Relaxed structures: Cmcm HfTe5(010) on Cmcm FeAl6(001)

3 cells of HfTe5(010) on 7 of FeAl6(001), with [100] along [310]; the film is strained by +4.6% and −4.1% in the plane and +0.6% along its normal. The learned potential PET-MAD placed the film on the substrate, for up to three pairs of terminations. DFT then relaxed up to 6 Å on each side of the interface, with the rest of the substrate held and the rest of the film rigid, and the same atoms of each slab alone.

The interface (126 Al, 21 Fe, 12 Hf and 60 Te atoms), relaxed in r2SCAN+rVV10:
219
Lattice="6.2563 9.655 0 -13.9398 4.8275 0 0 0 40.32" pbc="T T F"
Al -10.327 3.994 7.365
Al -5.45 3.994 7.365
Al -0.574 3.994 7.365
Al -9.637 8.821 7.365
Al -4.761 8.821 7.365
Al 0.116 8.821 7.365
Al 4.993 8.821 7.365
Al -12.952 5.248 7.467
Al -8.076 5.248 7.467
Al -3.199 5.248 7.467
Al 1.678 5.248 7.467
Al -7.386 10.076 7.467
Al -2.509 10.076 7.467
Al 2.367 10.076 7.467
Al -1.614 1.711 8.086
Al -10.677 6.539 8.086
Al -5.801 6.539 8.086
Al -0.924 6.539 8.086
Al 3.952 6.539 8.086
Al -5.111 11.366 8.086
Al -0.234 11.366 8.086
Al -4.091 2.494 9.392
Al 0.786 2.494 9.392
Al -8.278 7.321 9.392
Al -3.401 7.321 9.392
Al 1.476 7.321 9.392
Al -7.588 12.149 9.392
Al -2.711 12.149 9.392
Fe -0.253 0.156 9.609
Fe -9.317 4.984 9.609
Fe -4.44 4.984 9.609
Fe 0.437 4.984 9.609
Fe -8.627 9.811 9.609
Fe -3.75 9.811 9.609
Fe 1.126 9.811 9.609
Al -11.794 4.25 9.725
Al -6.918 4.25 9.725
Al -2.041 4.25 9.725
Al -11.104 9.077 9.725
Al -6.228 9.077 9.725
Al -1.351 9.077 9.725
Al 3.525 9.077 9.725
Al -1.574 1.7 10.796
Al -10.637 6.528 10.796
Al -5.76 6.528 10.796
Al -0.884 6.528 10.796
Al 3.993 6.528 10.796
Al -5.071 11.355 10.796
Al -0.194 11.355 10.796
Al -10.019 3.935 11.73
Al -5.143 3.935 11.73
Al -0.266 3.935 11.73
Al -13.065 5.737 11.738
Al -8.188 5.737 11.738
Al -3.312 5.737 11.738
Al 1.565 5.737 11.738
Al -9.329 8.762 11.73
Al -4.453 8.762 11.73
Al 0.424 8.762 11.73
Al 5.3 8.762 11.73
Al -7.498 10.564 11.738
Al -2.622 10.564 11.738
Al 2.255 10.564 11.738
Al -7.587 3.125 12.587
Al -2.71 3.125 12.587
Al -11.773 7.952 12.587
Al -6.897 7.952 12.587
Al -2.02 7.952 12.587
Al 2.857 7.952 12.587
Al -6.207 12.78 12.587
Al -5.084 2.285 13.9
Al -0.207 2.285 13.9
Fe -8.903 4.643 13.9
Fe -4.027 4.643 13.9
Fe 0.85 4.643 13.9
Al -11.296 5.356 13.9
Al -6.42 5.356 13.9
Al -1.543 5.356 13.9
Al 3.334 5.356 13.9
Al -9.27 7.113 13.9
Al -4.394 7.113 13.9
Al 0.483 7.113 13.9
Fe -8.213 9.471 13.9
Fe -3.337 9.471 13.9
Fe 1.54 9.471 13.9
Al -5.73 10.183 13.9
Al -0.853 10.183 13.9
Al 4.024 10.183 13.9
Al -8.581 11.94 13.9
Al -3.704 11.94 13.9
Fe -7.524 14.298 13.9
Al -7.568 3.143 15.241
Al -6.823 7.905 15.209
Al -1.968 7.904 15.227
Al 2.834 7.966 15.213
Al -2.677 3.096 15.265
Al -11.752 7.948 15.253
Al -6.251 12.851 15.264
Al -10.002 4.016 16.021
Al -5.158 4.023 16.028
Al -9.334 8.746 16.044
Al -7.433 10.492 16.003
Al -2.507 10.482 16.047
Al -0.313 3.939 16.139
Al -3.244 5.719 16.06
Al 1.541 5.737 16.056
Al -8.115 5.754 16.053
Al -4.431 8.722 16.089
Al 0.394 8.8 16.099
Al 5.204 8.906 16.095
Al 2.38 10.5 16.118
Al -13.096 5.826 16.155
Al 4.046 6.478 16.81
Al -4.958 11.317 16.797
Al -0.093 11.364 16.947
Al -5.774 6.604 17.239
Al -10.67 6.595 17.258
Al -0.925 6.608 17.271
Al -1.602 1.792 17.376
Al -11.783 4.237 17.958
Fe -9.145 4.991 18.076
Fe -4.334 4.992 18.104
Al -11.082 9.127 18.114
Al -6.244 9.154 18.103
Fe -3.705 9.845 18.117
Fe -8.608 9.867 18.138
Al -7.601 12.127 18.114
Al -4.064 2.619 18.218
Al -6.733 4.253 18.221
Fe 0.535 5.011 18.183
Al -8.286 7.439 18.225
Al -1.326 9.161 18.231
Fe 1.174 9.86 18.236
Al 1.425 7.353 18.315
Al 3.591 9.004 18.269
Al -2.581 12.168 18.253
Fe -0.221 0.141 18.378
Al -1.957 4.433 18.405
Al -3.392 7.302 18.353
Al 0.779 2.577 18.553
Al -5.004 11.488 19.394
Al 3.844 6.525 19.472
Al -0.224 11.25 19.673
Al -10.287 4.84 20.049
Al -1.504 0.998 20.258
Al -4.629 4.879 20.395
Al 0.644 5.455 20.438
Te -7.802 5.888 20.393
Te -4.845 8.993 20.409
Te 2.102 9.702 20.589
Te -6.948 13.497 20.693
Te -8.44 9.796 20.778
Te -11.4 6.989 21.066
Te -3.558 12.307 21.472
Te -2.592 3.349 21.661
Te -1.38 6.912 21.664
Te -6.068 3.046 22.004
Te -1.38 9.698 22.032
Te 2.265 7.032 22.179
Hf -6.132 11.023 22.252
Hf -9.03 7.535 22.538
Te -4.347 6.523 22.63
Te 0.231 3.906 22.693
Hf -11.288 4.716 22.84
Te 4.458 9.87 22.924
Hf -4.011 1.957 23.946
Te 2.856 4.537 23.875
Hf -2.043 5.198 24.016
Te -6.807 6.082 23.965
Hf 0.094 8.332 24.015
Te -8.454 11.729 23.956
Te -3.95 10.2 24.162
Te -7.377 9.095 24.289
Te 0.476 0.882 24.359
Te -8.998 3.82 24.419
Te -5.703 12.394 24.83
Te -10.215 6.448 24.885
Te -1.917 2.805 25.699
Te -4.216 4.339 25.699
Te 0.168 6.023 25.699
Te -2.13 7.557 25.699
Te 2.253 9.242 25.699
Te -0.045 10.775 25.699
Te -9.932 3.606 27.858
Te -12.228 5.141 27.86
Te -7.846 6.824 27.858
Te -10.143 8.36 27.86
Te -5.761 10.042 27.858
Te -8.057 11.578 27.86
Te -4.091 1.952 29.076
Te -2.006 5.17 29.076
Te 0.08 8.389 29.076
Hf -10.034 5.981 29.602
Hf -7.949 9.2 29.602
Hf -5.864 12.418 29.602
Te -0.866 2.071 29.814
Te -5.262 5.086 29.796
Te 1.22 5.289 29.814
Te -3.177 8.304 29.796
Te 3.305 8.507 29.814
Te -1.091 11.523 29.796
Te 1.699 2.671 31.04
Te -7.817 4.473 31.025
Te 3.784 5.889 31.04
Te -5.732 7.691 31.025
Te 5.87 9.107 31.04
Te -3.647 10.909 31.025
Hf -3.068 3.576 31.272
Hf -0.983 6.794 31.272
Hf 1.103 10.012 31.272
Te -11.06 4.355 31.812
Te -8.974 7.573 31.812
Te -6.889 10.792 31.812
Te -2.96 1.21 33.017
Te -5.263 2.725 33.016
Te -0.875 4.428 33.017
Te -3.177 5.943 33.016
Te 1.211 7.646 33.017
Te -1.092 9.162 33.016

The strained slab of Cmcm HfTe5(010) alone (12 Hf and 60 Te atoms), relaxed in r2SCAN+rVV10:
72
Lattice="6.2563 9.655 0 -13.9398 4.8275 0 0 0 25.6" pbc="T T F"
Te -8.864 5.23 6.555
Te -11.167 6.739 6.583
Te -6.776 8.448 6.556
Te -9.079 9.956 6.582
Te -4.69 11.665 6.556
Te -6.994 13.174 6.582
Te -2.933 3.487 7.784
Te -0.855 6.709 7.784
Te 1.226 9.93 7.784
Hf -11.043 4.367 8.282
Hf -8.957 7.586 8.282
Hf -6.872 10.804 8.282
Te -6.263 3.461 8.521
Te -4.181 6.683 8.525
Te -2.096 9.901 8.525
Te 0.215 3.687 8.568
Te 2.298 6.905 8.566
Te 4.383 10.125 8.564
Te -6.751 6.095 9.721
Te -4.669 9.318 9.725
Te -2.579 12.535 9.722
Te -13.243 5.88 9.775
Te -11.152 9.101 9.777
Te -9.072 12.321 9.773
Hf -4.074 1.948 10.004
Hf -1.988 5.166 10.004
Hf 0.096 8.386 10.004
Te -9.919 5.917 10.488
Te -7.824 9.128 10.488
Te -5.734 12.342 10.489
Te -1.886 2.791 11.719
Te -4.184 4.325 11.72
Te 0.199 6.01 11.719
Te -2.099 7.544 11.72
Te 2.285 9.228 11.719
Te -0.013 10.762 11.72
Te -9.9 3.592 13.879
Te -12.197 5.128 13.881
Te -7.815 6.81 13.879
Te -10.111 8.346 13.881
Te -5.729 10.029 13.879
Te -8.026 11.565 13.881
Te -4.06 1.938 15.097
Te -1.974 5.157 15.097
Te 0.111 8.375 15.097
Hf -10.003 5.968 15.623
Hf -7.917 9.186 15.623
Hf -5.832 12.405 15.623
Te -0.834 2.057 15.835
Te -5.231 5.072 15.816
Te 1.251 5.275 15.835
Te -3.145 8.291 15.816
Te 3.337 8.494 15.835
Te -1.06 11.509 15.816
Te -7.786 4.459 17.046
Te -5.701 7.678 17.046
Te -3.615 10.896 17.046
Te -12.209 7.485 17.061
Te -10.124 10.703 17.061
Te -8.038 13.921 17.061
Hf -3.037 3.562 17.292
Hf -0.951 6.781 17.292
Hf 1.134 9.999 17.292
Te -11.028 4.342 17.833
Te -8.943 7.56 17.833
Te -6.858 10.778 17.833
Te -2.929 1.196 19.037
Te -5.231 2.711 19.036
Te -0.843 4.415 19.037
Te -3.146 5.93 19.036
Te 1.242 7.633 19.037
Te -1.06 9.148 19.036

The interface (126 Al, 21 Fe, 12 Hf and 60 Te atoms), relaxed in r2SCAN+rVV10:
219
Lattice="6.2563 9.655 0 -13.9398 4.8275 0 0 0 40.32" pbc="T T F"
Al -4.126 2.541 7.397
Al 0.75 2.541 7.397
Al -11.689 4.451 7.396
Al -6.812 4.451 7.396
Al -1.936 4.451 7.396
Al -8.313 7.369 7.397
Al -3.437 7.368 7.397
Al 1.44 7.368 7.397
Al -10.999 9.278 7.396
Al -6.122 9.278 7.396
Al -1.246 9.278 7.396
Al 3.631 9.278 7.396
Al -7.623 12.196 7.397
Al -2.747 12.196 7.397
Fe -0.136 0.156 7.652
Fe -9.199 4.984 7.652
Fe -4.322 4.984 7.652
Fe 0.554 4.984 7.652
Fe -8.509 9.811 7.652
Fe -3.632 9.811 7.652
Fe 1.244 9.811 7.652
Al -1.549 1.791 8.506
Al -10.613 6.618 8.506
Al -5.736 6.618 8.506
Al -0.86 6.618 8.506
Al 4.017 6.618 8.506
Al -5.046 11.445 8.506
Al -0.17 11.445 8.506
Al -10.074 4.034 9.642
Al -5.197 4.034 9.642
Al -0.321 4.034 9.642
Al -13.014 5.714 9.642
Al -8.137 5.714 9.642
Al -3.261 5.714 9.642
Al 1.616 5.714 9.642
Al -9.384 8.862 9.642
Al -4.507 8.862 9.642
Al 0.369 8.862 9.642
Al 5.246 8.862 9.642
Al -7.447 10.542 9.642
Al -2.571 10.542 9.642
Al 2.306 10.542 9.642
Al -7.597 3.136 10.416
Al -2.72 3.136 10.416
Al -11.784 7.963 10.416
Al -6.907 7.963 10.416
Al -2.031 7.963 10.416
Al 2.846 7.963 10.416
Al -6.217 12.791 10.416
Al -5.092 2.293 11.777
Al -0.215 2.293 11.777
Fe -8.905 4.644 11.811
Fe -4.029 4.644 11.811
Fe 0.848 4.644 11.811
Al -11.307 5.366 11.777
Al -6.43 5.366 11.777
Al -1.554 5.366 11.777
Al 3.323 5.366 11.777
Al -9.279 7.121 11.777
Al -4.402 7.121 11.777
Al 0.474 7.121 11.777
Fe -8.215 9.472 11.811
Fe -3.339 9.472 11.811
Fe 1.538 9.472 11.811
Al -5.74 10.194 11.777
Al -0.864 10.194 11.777
Al 4.013 10.194 11.777
Al -8.589 11.948 11.777
Al -3.712 11.948 11.777
Fe -7.526 14.299 11.811
Al -7.587 3.125 13.081
Al -2.71 3.125 13.081
Al -11.773 7.952 13.081
Al -6.897 7.952 13.081
Al -2.02 7.952 13.081
Al 2.857 7.952 13.081
Al -6.207 12.78 13.081
Al -10.054 3.999 13.92
Al -5.142 3.997 13.935
Al -12.968 5.653 13.931
Al -8.096 5.688 13.924
Al -9.342 8.806 13.932
Al -4.472 8.808 13.918
Al 5.247 8.808 13.949
Al -7.427 10.515 13.907
Al -2.523 10.506 13.915
Al -0.339 4.055 14.008
Al -3.119 5.643 14.013
Al 1.613 5.73 14.015
Al 0.421 8.741 13.997
Al 2.363 10.497 13.965
Al -4.977 11.354 14.728
Al -0.078 11.36 14.743
Al -1.477 1.734 14.821
Al -10.548 6.537 14.8
Al -5.638 6.525 14.76
Al 4.041 6.545 14.856
Al -0.834 6.584 15.147
Al 0.926 2.496 16.021
Al -6.862 4.351 15.991
Al -3.352 7.439 16.044
Al -10.954 9.086 16.032
Al -6.155 9.151 15.998
Al -1.321 9.237 16.03
Al -7.467 12.17 15.988
Al -2.638 12.214 15.991
Fe -0.19 0.134 16.118
Al -4.011 2.609 16.058
Al -11.713 4.345 16.074
Fe -9.237 5.007 16.088
Al -8.188 7.363 16.064
Al 3.574 9.133 16.102
Fe -8.511 9.841 16.089
Fe -3.717 9.882 16.085
Fe -4.355 5.073 16.189
Fe 1.181 9.924 16.173
Al 1.569 7.351 16.298
Al -1.881 4.299 16.357
Fe 0.61 4.977 16.36
Al -5.074 11.485 17.347
Al -1.498 1.626 17.415
Al -10.542 6.538 17.449
Al -5.756 6.658 17.396
Al -0.28 11.526 17.354
Al 4.146 6.461 17.512
Al -0.549 6.287 17.996
Al 0.239 8.93 18.179
Al -9.995 3.923 18.268
Al -5.432 4.052 18.25
Al -8.024 5.617 18.286
Al -12.916 5.705 18.289
Al -3.244 5.878 18.253
Al 5.485 8.587 18.275
Al -9.282 8.696 18.315
Al -4.728 8.991 18.332
Al -7.312 10.496 18.306
Al -2.673 10.818 18.333
Al 2.198 10.771 18.32
Al 0.005 3.505 18.41
Al 2.115 5.032 18.531
Al -2.239 8.259 18.664
Al -2.764 3.375 18.855
Al 2.405 7.691 19.014
Al -6.114 12.956 19.406
Al -6.973 7.937 19.512
Al -7.715 3.22 19.696
Al -11.55 7.529 19.832
Te 3.797 9.511 20.228
Te -4.338 4.834 20.638
Te 0.631 6.373 20.655
Te 0.457 10.824 20.674
Te -1.119 3.184 20.965
Te -2.116 7.954 21.31
Te -9.619 6.413 21.552
Te -7.645 9.893 21.8
Te -5.004 12.419 21.75
Te -6.298 7.057 21.977
Hf -3.549 2.264 22.313
Te -8.224 3.324 22.42
Te -12.692 6.128 22.469
Hf -1.558 5.498 22.635
Hf 0.373 8.634 22.59
Te -10.751 9.511 22.596
Te -8.447 12.626 22.589
Te -4.095 9.357 23.23
Te -5.769 3.631 23.721
Te -1.305 0.881 23.82
Te 2.82 7.379 23.769
Te 0.762 4.077 23.94
Hf -10.516 4.765 23.893
Hf -8.511 8.05 23.914
Hf -6.338 11.178 24.071
Te -3.765 6.453 24.203
Te -1.522 10.071 24.196
Te 1.774 10.219 24.499
Te -2.608 3.755 24.629
Te -0.179 6.83 24.746
Te -8.337 5.602 25.681
Te -10.635 7.136 25.681
Te -6.252 8.821 25.681
Te -8.55 10.354 25.681
Te -4.166 12.039 25.681
Te -6.464 13.573 25.681
Te -2.41 1.581 27.842
Te -4.707 3.117 27.84
Te -0.325 4.8 27.842
Te -2.621 6.336 27.84
Te 1.761 8.018 27.842
Te -0.536 9.554 27.84
Te -10.547 4.771 29.058
Te -8.461 7.989 29.058
Te -6.376 11.207 29.058
Hf -2.518 3.96 29.584
Hf -0.433 7.178 29.584
Hf 1.652 10.396 29.584
Te -7.29 4.855 29.777
Te -11.687 7.871 29.796
Te -5.205 8.073 29.777
Te -9.601 11.089 29.796
Te -3.12 11.292 29.777
Te -7.516 14.307 29.796
Te -0.312 2.443 31.022
Te -4.735 5.468 31.007
Te 1.774 5.661 31.022
Te -2.65 8.687 31.007
Te 3.859 8.88 31.022
Te -0.564 11.905 31.007
Hf -9.485 6.365 31.253
Hf -7.399 9.584 31.253
Hf -5.314 12.802 31.253
Te -3.578 2.368 31.794
Te -1.493 5.586 31.794
Te 0.593 8.804 31.794
Te -9.375 3.998 32.997
Te -11.678 5.513 32.998
Te -7.29 7.216 32.997
Te -9.592 8.731 32.998
Te -5.205 10.435 32.997
Te -7.507 11.95 32.998

The interface (126 Al, 21 Fe, 12 Hf and 60 Te atoms), relaxed in r2SCAN+rVV10:
219
Lattice="6.2563 9.655 0 -13.9398 4.8275 0 0 0 40.32" pbc="T T F"
Al -1.459 1.676 6.853
Al -10.522 6.504 6.853
Al -5.646 6.504 6.853
Al -0.769 6.504 6.853
Al 4.108 6.504 6.853
Al -4.956 11.331 6.853
Al -0.079 11.331 6.853
Al -3.962 2.514 8.028
Al 0.915 2.514 8.028
Al -11.686 4.271 8.036
Al -6.809 4.271 8.036
Al -1.933 4.271 8.036
Al -8.148 7.342 8.028
Al -3.272 7.342 8.028
Al 1.605 7.342 8.028
Al -10.996 9.099 8.036
Al -6.119 9.099 8.036
Al -1.243 9.099 8.036
Al 3.634 9.099 8.036
Al -7.458 12.169 8.028
Al -2.582 12.169 8.028
Fe -0.169 0.196 8.238
Fe -9.232 5.023 8.238
Fe -4.356 5.023 8.238
Fe 0.521 5.023 8.238
Fe -8.543 9.851 8.238
Fe -3.666 9.851 8.238
Fe 1.211 9.851 8.238
Al -1.477 1.702 9.472
Al -10.54 6.529 9.472
Al -5.663 6.529 9.472
Al -0.787 6.529 9.472
Al 4.09 6.529 9.472
Al -4.973 11.357 9.472
Al -0.097 11.357 9.472
Al -10.048 3.987 10.286
Al -5.172 3.987 10.286
Al -0.295 3.987 10.286
Al -12.97 5.686 10.285
Al -8.094 5.686 10.285
Al -3.217 5.686 10.285
Al 1.659 5.686 10.285
Al -9.359 8.814 10.286
Al -4.482 8.814 10.286
Al 0.395 8.814 10.286
Al 5.271 8.814 10.286
Al -7.404 10.513 10.285
Al -2.528 10.513 10.285
Al 2.349 10.513 10.285
Al -7.599 3.139 11.131
Al -2.723 3.139 11.131
Al -11.786 7.967 11.131
Al -6.909 7.967 11.131
Al -2.033 7.967 11.131
Al 2.844 7.967 11.131
Al -6.22 12.794 11.131
Al -5.084 2.285 12.448
Al -0.207 2.285 12.448
Fe -8.903 4.643 12.448
Fe -4.027 4.643 12.448
Fe 0.85 4.643 12.448
Al -11.296 5.356 12.448
Al -6.42 5.356 12.448
Al -1.543 5.356 12.448
Al 3.334 5.356 12.448
Al -9.27 7.113 12.448
Al -4.394 7.113 12.448
Al 0.483 7.113 12.448
Fe -8.213 9.471 12.448
Fe -3.337 9.471 12.448
Fe 1.54 9.471 12.448
Al -5.73 10.183 12.448
Al -0.853 10.183 12.448
Al 4.024 10.183 12.448
Al -8.581 11.94 12.448
Al -3.704 11.94 12.448
Fe -7.524 14.298 12.448
Al -7.587 3.125 13.762
Al -2.71 3.125 13.762
Al -11.773 7.952 13.762
Al -6.897 7.952 13.762
Al -2.02 7.952 13.762
Al 2.857 7.952 13.762
Al -6.207 12.78 13.762
Al -10.039 3.956 14.636
Al -0.312 3.987 14.649
Al -12.995 5.678 14.583
Al -8.112 5.684 14.633
Al 1.602 5.72 14.639
Al 0.448 8.732 14.635
Al -9.345 8.805 14.603
Al -4.466 8.795 14.635
Al 5.297 8.771 14.599
Al 2.336 10.508 14.601
Al -7.463 10.565 14.611
Al -2.602 10.58 14.627
Al -5.175 3.972 14.676
Al -3.228 5.687 14.68
Al -1.506 1.708 15.482
Al -10.587 6.52 15.489
Al -5.698 6.515 15.531
Al -0.104 11.327 15.462
Al -0.836 6.536 15.58
Al 4.017 6.552 15.574
Al -5.058 11.391 15.594
Al -6.248 9.083 16.618
Al -1.329 9.097 16.563
Fe -0.193 0.173 16.678
Al 0.876 2.473 16.746
Al -11.007 9.091 16.727
Al 3.66 9.088 16.675
Fe -8.578 9.838 16.706
Al -3.97 2.497 16.784
Al -11.764 4.342 16.755
Al -6.9 4.341 16.834
Fe -9.278 5.022 16.752
Fe 0.484 4.964 16.817
Al -8.316 7.374 16.804
Fe 1.259 9.813 16.785
Fe -3.719 9.867 16.83
Al -1.942 4.281 16.926
Al -3.361 7.392 16.857
Al -7.561 12.198 16.922
Al -2.676 12.243 16.9
Fe -4.403 5.015 16.975
Al 1.577 7.302 16.976
Al -5.966 6.642 18.15
Al -0.146 11.445 18.063
Al -1.482 1.715 18.159
Al -0.828 6.52 18.237
Al -10.713 6.632 18.206
Al 4.094 6.562 18.313
Al -5.095 11.546 18.283
Al 0.092 8.871 18.737
Al -4.859 8.938 18.821
Al -2.369 10.242 18.759
Al 2.517 10.146 18.859
Al -7.333 10.207 18.896
Al -5.019 3.803 19.033
Al -10.275 4.155 19.013
Al 1.885 5.349 18.953
Al -13.005 5.614 18.992
Al -3.326 5.901 19.039
Al 5.122 8.883 19.03
Al -0.013 3.67 19.095
Al -8.308 5.866 19.089
Al -9.465 8.77 19.069
Te -1.46 5.35 20.92
Te -3.693 2.289 20.962
Te -6.664 4.285 21.032
Te -4.28 7.511 21.03
Te 0.699 8.766 21.22
Te -2.426 10.649 21.287
Hf -4.085 4.859 22.407
Te -12.033 5.659 22.395
Te -9.958 8.887 22.398
Te -7.823 12.073 22.381
Hf 0.112 11.348 22.532
Hf -1.827 8.08 22.582
Te -1.279 0.655 23.084
Te 0.832 3.84 23.091
Te -6.779 9.074 23.107
Te -8.887 5.87 23.168
Te 2.962 7.078 23.15
Te -4.733 12.306 23.188
Te -1.866 3.385 24.14
Te -6.208 6.365 24.188
Te 0.306 6.564 24.208
Te 2.363 9.844 24.244
Te -8.318 3.152 24.266
Te -4.147 9.525 24.273
Te -2.953 6.393 24.646
Hf -6.846 13.723 24.649
Te -5.052 3.303 24.685
Hf -11.007 7.277 24.66
Hf -8.899 10.49 24.65
Te -0.888 9.71 24.769
Te 0.742 1.611 26.333
Te 2.827 4.829 26.333
Te -10.9 4.905 26.332
Te 4.912 8.048 26.333
Te -8.815 8.123 26.332
Te -6.729 11.341 26.332
Te -2.889 4.096 28.491
Te -5.185 5.632 28.493
Te -0.804 7.314 28.491
Te -3.1 8.85 28.493
Te 1.282 10.533 28.491
Te -1.014 12.069 28.493
Te -10.988 7.27 29.71
Te -8.903 10.488 29.71
Te -6.817 13.706 29.71
Hf -5.077 3.254 30.235
Hf -2.992 6.472 30.235
Hf -0.906 9.69 30.235
Te -0.305 2.358 30.429
Te -9.848 4.17 30.447
Te 1.78 5.576 30.429
Te -7.763 7.388 30.447
Te 3.866 8.795 30.429
Te -5.678 10.607 30.447
Te -2.86 1.745 31.659
Te -7.284 4.77 31.674
Te -0.775 4.963 31.659
Te -5.198 7.989 31.674
Te 1.311 8.181 31.659
Te -3.113 11.207 31.674
Hf -12.051 5.675 31.905
Hf -9.965 8.894 31.905
Hf -7.88 12.112 31.905
Te -4.017 4.845 32.446
Te -1.932 8.064 32.446
Te 0.154 11.282 32.446
Te 1.78 3.215 33.649
Te 3.865 6.434 33.649
Te -9.857 6.528 33.65
Te -7.772 9.746 33.65
Te 5.951 9.652 33.649
Te -5.686 12.964 33.65
